Relaxed structures: amorphous Zr58Al42 oxynitride with 6% N

A learned potential made each cell by melting and quenching, and DFT then relaxed it at 0 K.

A cell of the glass, with its volume free (Al16N4O62Zr22), relaxed in r2SCAN+rVV10:
104
Lattice="10.888 0 0 0 10.888 0 0 0 10.888" pbc="T T T"
Al 9.378 3.897 0
O 0.218 8.817 0.046
Al 6.838 8.832 0.091
Zr 4.78 0.322 0.167
O 0.165 3.1 0.175
O 1.086 5.532 0.195
O 7.793 5.722 0.213
O 4.814 2.46 0.276
O 8.619 0.01 0.737
Zr 1.511 7.365 0.966
O 5.319 9.407 1.022
O 3.04 0.67 1.249
Zr 1.018 1.364 1.156
Al 4.263 8.053 1.212
Zr 6.028 5.052 1.44
O 9.557 4.771 1.487
O 7.908 8.205 1.506
Al 8.74 6.404 1.628
Zr 9.654 9.311 1.575
O 5.869 0.862 1.89
Zr 7.999 1.736 1.93
Zr 0.573 4.399 1.975
O 5.303 6.882 1.974
Zr 4.077 2.352 2.246
O 2.013 2.907 2.16
O 4.172 4.432 2.153
O 10.285 7.268 2.16
O 0.551 10.522 2.177
O 2.935 8.483 2.308
N 9.962 1.979 2.416
O 6.762 3.359 2.557
O 1.761 6.008 2.662
O 7.535 5.916 2.802
O 9.365 9.833 3.545
Al 5.841 10.877 3.497
Zr 2.381 9.875 3.642
O 4.095 0.384 3.718
Zr 6.419 7.294 3.742
O 10.735 4.848 3.875
Al 0.458 6.659 3.927
O 6.117 9.231 3.906
Zr 10.452 0.788 3.973
O 7.154 1.173 3.971
Zr 3.329 4.832 4.134
O 0.901 8.479 4.072
O 1.574 0.85 4.157
Al 6.369 2.767 4.269
N 4.502 2.935 4.279
O 5.031 5.957 4.401
Al 10.253 8.954 4.821
O 9.881 7.27 5.049
O 2.134 3.343 5.123
O 1.628 6.01 5.154
Zr 3.219 1.512 5.411
O 10.325 2.147 5.489
O 7.206 6.514 5.52
O 2.834 9.819 5.61
Zr 0.338 4.054 5.719
O 6.89 3.427 5.795
O 10.416 10.362 5.842
O 3.724 5.188 6.247
Al 8.822 6.445 6.171
Zr 5.736 5.19 6.311
O 4.864 0.883 6.394
O 9.444 4.838 6.454
Al 2.302 6.014 6.768
O 1.838 1.295 7.128
Zr 10.604 1.025 7.223
Al 2.75 9.186 7.23
Al 6.854 2.867 7.542
O 1.021 5.103 7.454
O 2.512 7.492 7.575
O 7.381 10.015 7.552
O 5.167 3.565 7.655
O 8.694 7.342 7.669
O 8.611 2.127 7.845
O 0.009 2.98 7.929
O 5.719 6.412 7.892
Zr 5.554 10.691 7.865
Al 9.264 3.888 7.96
O 4.366 9.054 8.002
O 7.532 4.471 8.175
Al 8.608 9.009 8.296
O 1.659 9.985 8.36
O 6.379 1.605 8.72
N 9.735 10.481 8.739
Al 2.289 0.979 8.849
Zr 4.094 7.14 9.048
O 3.103 5.223 9.079
O 3.944 0.516 9.215
Zr 7.323 6.379 9.24
Zr 1.136 4.298 9.331
O 2.46 2.726 9.423
O 9.819 4.732 9.422
Zr 4.376 3.61 9.452
Zr 8.126 0.812 9.561
Al 0.405 9.946 9.588
O 8.188 8.313 9.866
O 1.027 0.638 10.146
O 5.842 7.601 10.131
O 6.53 10.443 10.056
O 5.504 5.008 10.353
N 3.12 7.654 10.739
O 8.234 2.536 10.857

A cell of the glass, with its volume free (Al16N4O62Zr22), relaxed in r2SCAN+rVV10:
104
Lattice="10.5884 0 0 0 10.5884 0 0 0 10.5884" pbc="T T T"
O 10.222 5.305 0.059
Zr 3.227 9.283 0.12
Zr 0.744 7.032 0.324
O 7.739 4.79 0.419
O 4.829 7.793 0.441
O 1.347 3.294 0.788
O 6.352 2.478 0.895
O 8.149 0.604 1.137
O 2.505 7.655 1.303
O 5.423 10.19 1.261
O 8.562 8.274 1.52
Zr 1.871 1.55 1.636
Zr 6.607 8.4 1.591
Zr 10.097 3.919 1.699
O 6.193 6.441 1.994
Al 7.381 5.205 2.128
Zr 4.08 6.581 2.089
Al 7.372 1.943 2.187
O 0.846 5.662 2.159
O 0.185 0.666 2.371
O 3.771 1.802 2.389
O 3.499 4.68 2.423
O 2.863 9.947 2.363
Zr 9.303 9.815 2.547
O 0.296 8.231 2.654
O 8.971 5.623 2.753
N 8.749 2.845 3.003
O 6.446 4.093 3.128
O 4.968 8.264 3.073
O 0.905 3.107 3.16
Al 1.994 8.583 3.173
O 7.195 9.637 3.329
Zr 4.723 10.549 3.283
Al 1.798 4.656 3.359
Al 10.32 6.6 3.426
O 6.261 1.411 3.507
Zr 4.502 3.261 3.6
O 2.724 7.018 3.72
Zr 10.179 1.837 4.362
Al 7.546 3.461 4.53
O 0.691 5.568 4.603
N 9.457 10.406 4.572
O 2.888 4.269 4.775
Al 5.227 7.822 4.809
O 1.682 9.387 4.788
O 4.038 1.402 4.887
O 9.718 7.635 4.904
O 6.827 7.066 5.014
Zr 7.387 0.196 5.167
O 5.741 3.489 5.311
Al 2.728 6.064 5.304
O 4.538 6.254 5.295
N 4.609 9.503 5.322
O 8.168 1.992 5.387
Al 0.015 9.19 5.412
O 1.437 1.331 5.452
Al 2.773 0.115 5.57
O 8.055 4.789 5.679
O 10.462 3.238 5.807
Al 8.211 7.651 5.832
Al 5.018 2.279 6.43
Zr 10.184 5.116 6.425
Zr 6.139 5.409 6.452
O 7.78 9.257 6.501
Al 1.539 2.746 6.58
O 1.866 6.907 6.587
O 5.892 0.785 6.803
O 3.379 2.652 7.099
O 10.443 9.341 7.168
O 1.332 4.378 7.357
O 8.776 6.971 7.372
O 5.844 7.615 7.382
Zr 5.033 9.521 7.446
O 2.825 10.458 7.374
O 5.627 3.601 7.673
O 4.048 5.672 7.783
Al 2.632 6.738 8.118
O 1.028 1.824 8.203
O 9.582 4.546 8.303
Al 4.082 4.098 8.545
O 6.91 5.424 8.456
Zr 8.466 8.877 8.507
Zr 0.829 10.299 8.608
O 3.695 8.053 8.767
Zr 3.146 1.491 8.906
O 6.781 9.865 8.937
O 7.567 1.856 9.276
Zr 5.399 6.805 9.273
O 4.407 10.405 9.346
O 2.745 3.449 9.421
Zr 0.769 3.895 9.389
Zr 8.666 5.988 9.438
O 9.568 10.474 9.431
O 4.921 2.254 9.519
O 1.754 6.025 9.493
Zr 6.557 3.623 9.709
O 9.792 7.672 9.669
O 1.452 8.762 9.823
O 7.246 7.565 9.887
O 4.935 4.935 10.045
Zr 6.06 0.714 10.228
Al 8.927 1.311 10.233
N 2.113 0.554 10.431
O 9.783 2.746 10.552

A cell of the glass, with its volume free (Al16N4O62Zr22), relaxed in r2SCAN+rVV10:
104
Lattice="10.8649 0 0 0 10.8649 0 0 0 10.8649" pbc="T T T"
O 5.072 4.227 0.03
Zr 6.147 0.662 0.334
Zr 3.001 1.138 0.259
N 1.032 1.603 0.71
Al 1.961 8.88 0.832
O 8.352 0.01 0.945
O 5.372 7.826 0.939
Al 0.183 3.223 1.021
O 0.114 6.545 1.055
O 3.138 10.155 1.162
O 4.546 1.903 1.27
O 6.986 2.372 1.306
Zr 10.42 0.214 1.392
O 6.712 5.485 1.525
N 9.371 2.953 1.675
O 0.475 9.243 1.663
Al 8.338 4.67 1.755
O 2.828 7.727 1.847
O 8.234 8.11 1.816
Zr 1.946 5.869 1.94
Al 6.677 7.194 1.944
O 5.907 10.315 1.951
Zr 5.387 3.598 2.146
O 0.941 4.048 2.352
Zr 4.358 8.963 2.623
Zr 10.173 7.743 2.733
Al 8.079 2.255 2.768
O 3.643 4.775 2.8
O 9.122 5.77 2.933
Zr 7.546 9.773 3.067
O 9.633 9.934 3.222
O 0.01 1.25 3.257
O 7.494 3.853 3.307
N 6.126 8.043 3.471
O 1.002 6.757 3.575
O 7.429 0.991 3.741
Al 0.38 2.95 3.663
N 5.008 2.721 3.979
O 4.301 10.712 4.054
Al 3.535 3.743 4.259
Al 8.701 4.737 4.308
O 1.935 3.031 4.468
Al 0.009 10.778 4.464
O 3.695 8.299 4.591
O 1.104 9.318 4.636
O 9.942 3.521 4.725
O 9.655 7.818 4.773
Zr 5.728 1.114 4.996
O 7.181 9.697 5.13
O 1.403 0.745 5.385
Zr 2.902 10.106 5.424
Zr 5.657 8.172 5.5
Zr 0.966 7.382 5.603
O 9.612 0.044 5.72
O 8.136 5.072 5.908
O 3.507 4.019 6.017
O 0.121 5.667 5.965
Zr 8.882 8.985 6.226
O 5.411 6.23 6.346
Zr 2.16 2.306 6.382
O 4.873 9.712 6.568
O 3.585 0.966 6.737
O 6.272 1.681 6.802
Al 3.882 5.496 6.816
O 2.63 6.747 6.795
Zr 9.994 4.287 6.869
O 7.36 7.853 6.958
O 10.736 8.501 7.102
Al 9.458 0.86 7.271
O 8.791 2.476 7.398
O 2.346 9.391 7.366
Zr 7.192 5.914 7.514
O 0.815 3.282 7.557
O 0.261 0.78 7.837
Al 7.1 2.517 8.076
O 8.827 10.248 8.091
O 9.081 5.393 8.29
Zr 3.978 10.336 8.31
O 6.6 4.178 8.526
O 3.824 5.272 8.551
Zr 0.676 9.733 8.581
O 0.742 6.343 8.739
Zr 2.591 6.958 8.955
O 4.25 8.393 9.113
O 2.189 0.289 9.311
Zr 0.708 2.118 9.4
O 6.471 6.592 9.514
O 7.186 1.828 9.723
O 4.677 0.579 9.842
O 2.735 2.858 9.829
O 9.179 7.745 9.892
O 9.725 1.886 9.988
Al 3.554 4.371 10.038
Zr 10.221 5.972 10.009
O 1.696 8.516 10.009
Zr 8.596 9.567 10.023
Al 5.663 8.069 10.105
O 6.568 9.601 10.071
Al 6.532 4.968 10.244
O 10.519 10.259 10.292
O 0.215 4.08 10.363
Al 8.407 2.619 10.849
O 8.231 4.484 10.755
O 2.663 5.73 10.785

A cell of the glass, with its volume free (Al16N4O62Zr22), relaxed in r2SCAN+rVV10:
104
Lattice="10.616 0 0 0 10.616 0 0 0 10.616" pbc="T T T"
O 6.459 5.449 0.003
O 8.177 0.627 0.081
O 1.02 4.168 0.136
Zr 8.223 6.636 0.064
O 6.472 8.03 0.072
O 1.674 7.171 0.186
O 4.114 8.466 0.171
Zr 0.161 8.686 0.242
Zr 3.366 0.18 0.391
Al 9.855 1.211 0.445
O 5.507 2.876 0.478
O 8.772 8.569 0.57
O 2.696 2.213 0.851
O 9.056 4.902 1.033
O 3.894 5.416 0.981
Zr 7.304 3.808 1.249
Zr 7.253 9.75 1.213
O 0.142 10.534 1.303
Al 10.561 4.089 1.481
Zr 5.01 7.043 1.469
O 10.491 2.34 1.764
Zr 4.003 3.603 1.77
Al 1.589 6.754 1.984
O 2.662 0.01 2.214
O 0.043 7.645 2.176
O 7.464 2.121 2.274
O 5.546 9.171 2.278
O 0.966 5.135 2.439
O 7.425 6.742 2.358
O 3.125 7.457 2.38
Al 1.096 1.007 2.549
O 5.866 4.43 2.559
O 4.801 2.014 2.944
N 8.074 9.449 3.18
Zr 9.14 7.533 3.599
O 8.086 4.416 3.721
O 5.15 6.903 3.699
O 2.262 1.879 3.822
O 3.228 4.423 3.751
Al 6.67 5.684 3.82
Zr 6.51 2.632 3.989
O 0.19 0.819 4.134
Al 1.492 4.832 4.103
Al 3.439 7.426 4.129
Zr 6.206 8.86 4.128
Zr 3.84 0.654 4.18
O 1.758 6.643 4.3
O 3.606 9.176 4.46
Zr 9.011 0.06 4.573
O 5.986 0.376 4.571
O 10.177 8.901 4.788
O 8.303 2.009 4.876
N 0.339 3.702 4.896
Al 9.15 3.652 4.918
O 5.938 4.549 5.021
O 7.334 7.163 4.959
Al 1.066 2.077 5.138
Al 4.273 4.104 5.119
O 9.871 6.389 5.198
O 4.595 2.419 5.548
Zr 0.883 7.713 5.839
O 7.813 9.861 5.996
O 3.27 7.31 6.07
O 5.446 8.778 6.119
O 3.908 0.21 6.28
Al 3.582 9.081 6.518
O 8.641 4 6.6
O 3.453 4.567 6.568
Zr 5.972 0.186 6.739
O 1.81 1.796 6.729
O 1.724 9.307 6.862
O 9.989 0.767 7.04
Zr 6.881 7.613 7.079
Zr 9.448 5.789 7.225
Al 3.728 6.123 7.291
O 8.924 7.904 7.289
O 0.767 6.465 7.382
Zr 3.644 2.591 7.599
O 5.409 6.291 7.784
O 7.607 1.249 7.901
Zr 8.709 9.911 7.923
Zr 1.161 0.305 8.152
O 5.047 1.162 8.235
Zr 9.259 2.635 8.208
N 6.741 9.306 8.311
O 3.996 8.906 8.358
O 5.495 3.551 8.472
O 10.291 4.401 8.452
O 7.74 5.999 8.491
O 2.466 3.797 8.804
O 2.928 6.526 8.772
Al 6.212 5.083 8.87
O 10.316 9.581 9.044
O 2.73 1.278 9.172
Zr 1.197 5.55 9.313
N 0.102 1.772 9.515
Zr 6.367 1.819 9.588
Al 2.895 8.079 9.601
Al 5.401 9.044 9.553
O 7.972 3.162 9.775
O 10.048 6.781 9.81
Al 1.715 2.683 9.985
O 1.964 9.61 9.977
O 5.459 0.026 10.57

A cell of the glass, with its volume free (Al16N4O62Zr22), relaxed in r2SCAN+rVV10:
104
Lattice="10.6741 0 0 0 10.6741 0 0 0 10.6741" pbc="T T T"
Zr 7.462 9.366 0.02
Zr 2.684 0.634 0.18
O 5.479 4.116 0.227
Zr 9.345 6.61 0.167
N 0.874 1.669 0.282
O 0.628 5.745 0.31
Al 5.582 6.222 0.384
O 4.08 2.134 0.614
O 5.748 8.029 0.599
O 7.283 5.821 0.977
Zr 1.731 7.381 1.022
Al 10.175 9.628 1.014
O 1.372 9.765 1.265
O 6.349 10.475 1.345
Al 4.066 3.954 1.352
O 8.754 8.461 1.351
O 7.818 2.806 1.473
O 2.364 3.729 1.61
O 4.219 5.775 1.58
Zr 6.052 1.802 1.757
O 10.65 3.486 1.884
Al 0.195 1.699 1.978
O 3.633 0.016 2.101
Zr 5.003 9.133 2.105
O 9.665 0.379 2.178
O 9.462 5.915 2.302
O 3.204 8.17 2.579
O 1.565 6.164 2.69
O 4.932 3.236 2.783
Al 7.618 6.24 2.781
Al 1.527 4.401 2.941
Al 9.444 4.117 3.007
O 5.947 6.958 3.196
O 0.474 8.666 3.422
Zr 2.01 10.028 3.364
O 1.171 1.298 3.471
Al 8.671 0.863 3.582
N 6.871 1.294 3.638
Zr 3.788 6.457 3.585
O 7.856 4.673 3.689
O 9.283 2.522 3.896
Zr 10.519 6.884 3.932
O 5.573 9.463 4.003
O 3.051 4.532 4.104
O 8.325 7.348 4.12
O 0.288 4.472 4.193
Al 4.359 3.351 4.44
O 9.533 0.237 5.022
O 2.202 6.864 5.008
Zr 6.573 7.925 5.038
O 4.153 1.744 5.114
Zr 5.792 0.49 5.165
O 2.813 9.714 5.16
Zr 7.694 3.46 5.342
O 4.577 7.315 5.322
Zr 0.263 2.044 5.363
O 5.58 4.239 5.401
O 10.429 6.285 5.814
O 7.194 9.699 5.945
Al 3.032 8.147 6.023
N 1.976 3.037 6.077
Zr 1.743 5.074 6.113
O 7.012 1.823 6.262
O 9.593 3.218 6.308
Al 8.884 10.066 6.404
O 0.938 0.8 6.886
Zr 2.896 1.442 6.935
O 6.753 7.081 6.949
O 7.661 4.634 7.039
O 9.36 8.509 7.102
O 1.493 8.023 7.213
O 4.993 0.525 7.29
Zr 5.646 5.2 7.282
O 3.506 5.499 7.291
Al 10.643 7.136 7.312
O 3.914 8.694 7.537
O 8.874 0.494 7.765
O 0.827 5.366 7.871
Zr 9.575 4.329 8.042
Al 8.096 7.555 7.962
Zr 6.981 1.343 8.244
O 5.524 3.395 8.239
O 9.399 6.416 8.386
Al 4.944 9.83 8.402
O 0.307 2.973 8.791
O 3.233 1.775 8.892
O 8.365 2.714 8.889
Zr 2.331 8.736 8.899
O 6.625 9.974 8.875
Zr 10.477 0.995 9.036
Al 3.44 5.755 9.078
O 5.236 6.021 9.25
O 1.344 10.423 9.275
Al 4.501 2.884 9.644
O 7.838 7.669 9.673
O 3.883 9.908 9.82
O 3.076 4.208 9.856
N 2.788 7.16 10.03
O 6.276 1.841 10.131
O 9.234 4.634 10.156
O 9.259 10.459 10.325
Zr 7.445 3.694 10.485
Zr 1.082 3.802 10.552
O 0.102 8.143 10.634

A cell of the glass, with its volume free (Al16N4O62Zr22), relaxed in r2SCAN+rVV10:
104
Lattice="10.6851 0 0 0 10.6851 0 0 0 10.6851" pbc="T T T"
O 3.299 7.31 0.095
Al 1.584 3.962 0.165
O 6.046 6.455 0.249
O 10.568 3.433 0.499
O 3.262 4.453 0.476
O 1.916 2.038 0.658
O 9.826 0.563 1.142
O 3.978 10.057 1.051
Al 8.356 1.506 1.228
O 5.843 3.699 1.212
O 7.846 8.36 1.258
Zr 4.661 5.613 1.463
O 1.401 7.975 1.521
Al 3.21 8.462 1.513
O 9.738 5.695 1.643
Zr 7.793 6.352 1.59
O 6.818 0.822 1.668
Zr 0.145 9.521 1.739
Zr 6.041 9.494 1.724
Zr 0.395 2.119 2.054
O 4.79 7.797 2.178
O 8.93 2.584 2.487
Zr 5.516 2.186 2.577
O 1.34 0.259 2.685
O 1.258 3.949 2.732
O 6.462 5.59 2.864
O 3.557 2.287 3.17
N 3.735 5.478 3.3
O 2.913 8.937 3.288
O 5.152 0.176 3.405
Al 2.858 3.916 3.536
Zr 10.613 5.623 3.533
O 7.066 9.245 3.542
O 9.939 9.308 3.623
Zr 3.146 0.155 3.843
O 8.638 6.696 3.811
O 6.589 2.881 3.997
Al 8.496 8.416 4.137
O 10.575 1.682 4.261
Zr 3.596 7.253 4.276
Zr 8.561 2.563 4.515
O 1.258 6.721 4.455
N 10.147 4.128 4.825
Zr 6.527 5.7 4.942
O 5.566 7.422 4.957
O 2.414 3.7 5.219
Zr 0.105 10.468 5.195
Al 0.901 2.802 5.272
Zr 6.185 10.077 5.26
O 8.004 0.704 5.359
O 2.02 1.048 5.441
O 4.08 9.967 5.584
O 1.396 9.14 5.715
O 8.208 8.755 5.842
O 5.17 4.549 5.877
O 7.833 3.91 5.969
O 5.415 1.295 6.105
O 3.234 6.687 6.181
O 9.867 6.754 6.586
Zr 1.227 7.369 6.699
Zr 9.897 4.731 6.825
O 0.28 2.8 6.897
Zr 6.144 2.991 6.905
Zr 3.238 4.792 6.886
O 7.274 6.199 6.923
O 10.015 0.008 6.98
Zr 3.577 0.762 7.003
O 1.201 5.292 7.108
Al 8.386 7.565 7.131
Al 8.213 0.174 7.283
O 6.607 9.978 7.332
O 3.989 2.812 7.546
O 7.808 1.853 7.724
O 0.233 8.408 8.303
O 1.928 0.875 8.395
Al 0.951 2.351 8.422
O 2.392 7.49 8.447
O 5.334 7.734 8.596
O 4.161 10.344 8.621
N 4.335 5.254 8.693
Al 5.673 9.441 8.737
O 6.546 3.839 8.815
O 9.495 4.159 8.77
O 8.022 7.649 8.862
Al 8.782 2.551 8.999
Zr 6.598 5.985 8.982
O 8.632 10.239 9.023
O 2.005 3.532 9.134
Al 3.882 6.958 9.127
Zr 10.665 10.277 9.053
O 10.266 1.641 9.212
Al 3.783 3.64 9.468
N 4.601 2.094 10.138
Zr 1.165 7.596 10.093
Al 8.181 8.885 10.146
Zr 3.163 0.668 10.348
Al 6.209 2.912 10.329
O 0.74 5.646 10.291
O 6.451 9.561 10.324
O 8.145 5.451 10.441
O 7.87 2.333 10.474
O 1.479 9.9 10.492
Al 9.801 4.907 10.58
O 9.98 8.733 10.649
